Relaxed structures from a DFT study of the aqueous equilibrium [Pd(H2O)4]²⁺ + C3H2O4²⁻ ⇌ [Pd(C3H2O4)(H2O)2] + 2 H2O; ligand, in any protonation state: malonate

They can include metastable forms and fragments. Learned potentials proposed many of the starting structures.

A dissolved species (3 C, 6 H, 6 O and 1 Pd atoms, singlet), relaxed in B3LYP-D4 in a continuum of water:
16
pbc="F F F"
Pd -0.676 -0.732 0.167
O 1.092 -0.955 -0.705
C 1.978 -0.002 -0.734
O 3.079 -0.175 -1.262
C 1.606 1.347 -0.132
C 1.056 1.302 1.287
O 0.069 0.492 1.54
O 1.514 2.037 2.165
H 0.812 1.775 -0.77
H 2.474 2.014 -0.166
O -1.475 -2.094 -1.193
O -2.525 -0.606 1.121
H -0.858 -2.273 -1.925
H -3.275 -0.515 0.506
H -2.297 -1.783 -1.612
H -2.574 0.166 1.713

A dissolved species (3 C, 6 H, 6 O and 1 Pd atoms, singlet), relaxed in B3LYP-D4 in a continuum of water:
16
pbc="F F F"
Pd -0.366 -0.857 0.081
O 1.21 -0.06 0.987
C 1.576 1.174 0.796
O 2.578 1.632 1.35
C 0.713 2.053 -0.101
C 0.385 1.473 -1.471
O -0.116 0.273 -1.53
O 0.56 2.138 -2.495
H -0.249 2.197 0.423
H 1.191 3.03 -0.223
O -0.663 -2.074 1.747
O -2.021 -1.736 -0.83
H -2.112 -1.463 -1.76
H 0.101 -2.063 2.351
H -0.806 -3.01 1.518
H -1.979 -2.709 -0.844

A dissolved species (3 C, 6 H, 6 O and 1 Pd atoms, singlet), relaxed in B3LYP-D4 in a continuum of water:
16
pbc="F F F"
Pd 0.76 0.488 -0.369
O -0.282 -0.973 -1.213
C -1.328 -1.501 -0.645
O -1.97 -2.393 -1.204
C -1.718 -1.018 0.746
C -1.839 0.492 0.911
O -2.837 0.989 1.436
O -0.849 1.238 0.514
H -0.922 -1.352 1.435
H -2.656 -1.494 1.048
O 1.888 2.066 0.395
O 2.489 -0.251 -1.272
H 2.316 -1.058 -1.788
H 2.675 1.768 0.886
H 1.385 2.621 1.017
H 2.888 0.379 -1.898

A dissolved species (3 C, 8 H, 7 O and 1 Pd atoms, singlet), relaxed in B3LYP-D4 in a continuum of water:
19
pbc="F F F"
Pd 0.343 -0.881 -1.772
O -0.7 -0.446 -0.091
C -0.367 0.369 0.829
O 0.685 1.054 0.842
C -1.348 0.452 1.986
C -1.183 1.585 2.986
O -2.035 1.809 3.831
O -0.077 2.307 2.929
H -1.26 -0.491 2.556
H -2.377 0.472 1.6
O 1.946 0.41 -1.35
O -1.126 -2.075 -2.282
O 1.268 -1.401 -3.565
H 2.215 -1.603 -3.462
H 1.684 0.786 -0.463
H -1.779 -2.05 -1.564
H 0.868 -2.201 -3.953
H 2.775 -0.079 -1.208
H 0.471 1.983 2.149

A dissolved species with 12 outer waters (3 C, 30 H, 18 O and 1 Pd atoms, singlet), relaxed in B3LYP-D4 in a continuum of water:
52
pbc="F F F"
Pd 0.192 -0.115 0.102
O 1.625 -0.233 -1.267
C 2.112 -1.323 -1.754
O 3.081 -1.287 -2.529
C 1.454 -2.654 -1.421
C 1.097 -2.892 0.035
O 0.433 -2.001 0.682
O 1.405 -3.964 0.592
H 2.08 -3.472 -1.79
H 0.5 -2.672 -1.98
O -0.04 1.851 -0.453
O -1.257 0.052 1.556
H 0.846 2.29 -0.671
H -0.503 2.364 0.265
H -0.959 -0.382 2.42
H -1.466 1.01 1.732
O -0.512 -1.16 3.76
H -0.049 -0.56 4.365
H 0.128 -1.892 3.588
O -3.426 -1.203 0.33
H -4.109 -1.4 0.987
H -2.684 -0.811 0.842
O 1.353 -3.151 3.265
H 1.606 -3.837 3.901
H 1.319 -3.588 2.382
O 3.864 1.401 -2.716
H 3.806 1.662 -3.648
H 3.591 0.452 -2.698
O 2.983 -0.945 2.591
H 2.469 -1.722 2.901
H 3.574 -0.733 3.327
O -4.134 0.991 -1.231
H -3.335 1.196 -1.764
H -3.896 0.197 -0.697
O -1.846 1.949 -2.546
H -1.475 1.62 -3.378
H -1.13 1.863 -1.875
O -3.843 3.329 0.21
H -4.04 2.462 -0.226
H -3.502 3.877 -0.534
O 2.272 2.912 -1.05
H 2.813 2.365 -1.677
H 2.205 3.786 -1.465
O -1.615 2.695 1.514
H -2.477 2.983 1.088
H -1.428 3.32 2.23
O -2.768 4.52 -2.085
H -2.38 3.655 -2.358
H -2.006 5.101 -1.937
O 2.831 -5.973 -0.678
H 2.322 -5.26 -0.228
H 2.923 -6.669 -0.01
